Relaxed crystal structures

YMn2PN (Cmcm), relaxed in r2SCAN:
{"group": "Cmcm", "cell": {"a": 3.555, "b": 11.201, "c": 6.991}, "sites": [["Y", "4c", 0, 0.4617, 0.25], ["Mn", "8f", 0, 0.1651, 0.0558], ["P", "4c", 0, 0.739, 0.25], ["N", "4a", 0, 0, 0]]}

MnRuP (P-62m), relaxed in r2SCAN:
{"group": "P-62m", "cell": {"a": 6.296, "c": 3.502}, "sites": [["Mn", "3g", 0.597, 0, 0.5], ["Ru", "3f", 0.2583, 0, 0], ["P", "2c", "1/3", "2/3", 0], ["P", "1b", 0, 0, 0.5]]}

MnRuP (P-62m), relaxed in PBE:
{"group": "P-62m", "cell": {"a": 6.211, "c": 3.557}, "sites": [["Mn", "3g", 0.5978, 0, 0.5], ["Ru", "3f", 0.2613, 0, 0], ["P", "2c", "1/3", "2/3", 0], ["P", "1b", 0, 0, 0.5]]}

Mn2Pt4P (I4/mmm), relaxed in r2SCAN:
{"group": "I4/mmm", "cell": {"a": 3.928, "c": 13.637}, "sites": [["Mn", "4e", 0, 0, 0.2527], ["Pt", "8g", 0, 0.5, 0.1089], ["P", "2a", 0, 0, 0]]}

Mn2Ir4P (I4/mmm), relaxed in r2SCAN:
{"group": "I4/mmm", "cell": {"a": 3.931, "c": 12.694}, "sites": [["Mn", "4e", 0, 0, 0.2573], ["Ir", "8g", 0, 0.5, 0.1085], ["P", "2a", 0, 0, 0]]}

MnRh3P (P4/nmm), relaxed in r2SCAN:
{"group": "P4/nmm", "origin": 1, "cell": {"a": 3.925, "c": 9.035}, "sites": [["Mn", "2c", 0, 0.5, 0.509], ["Rh", "2a", 0, 0, 0], ["Rh", "4f", 0, 0, 0.3011], ["P", "2c", 0, 0.5, 0.1525]]}

MnRu2P (Fm-3m), relaxed in r2SCAN:
{"group": "Fm-3m", "cell": {"a": 5.868}, "sites": [["Ru", "8c", 0.25, 0.25, 0.25], ["Mn", "4a", 0, 0, 0], ["P", "4b", 0.5, 0.5, 0.5]]}

WMnP2 (P63/mmc), relaxed in r2SCAN:
{"group": "P6_3/mmc", "cell": {"a": 3.258, "c": 12.153}, "sites": [["Mn", "2a", 0, 0, 0], ["W", "2b", 0, 0, 0.25], ["P", "4f", "1/3", "2/3", 0.1198]]}

HfMnP2 (P-3m1), relaxed in r2SCAN:
{"group": "P-3m1", "cell": {"a": 3.588, "c": 6.051}, "sites": [["Mn", "1a", 0, 0, 0], ["Hf", "1b", 0, 0, 0.5], ["P", "2d", "1/3", "2/3", 0.2338]]}

MnNiP (P-62m), relaxed in r2SCAN:
{"group": "P-62m", "cell": {"a": 5.911, "c": 3.504}, "sites": [["Mn", "3g", 0.5989, 0, 0.5], ["Ni", "3f", 0.2547, 0, 0], ["P", "2c", "1/3", "2/3", 0], ["P", "1b", 0, 0, 0.5]]}

WMnP2 (P-3m1), relaxed in r2SCAN:
{"group": "P-3m1", "cell": {"a": 3.233, "c": 6.09}, "sites": [["Mn", "1a", 0, 0, 0], ["W", "1b", 0, 0, 0.5], ["P", "2d", "1/3", "2/3", 0.2353]]}
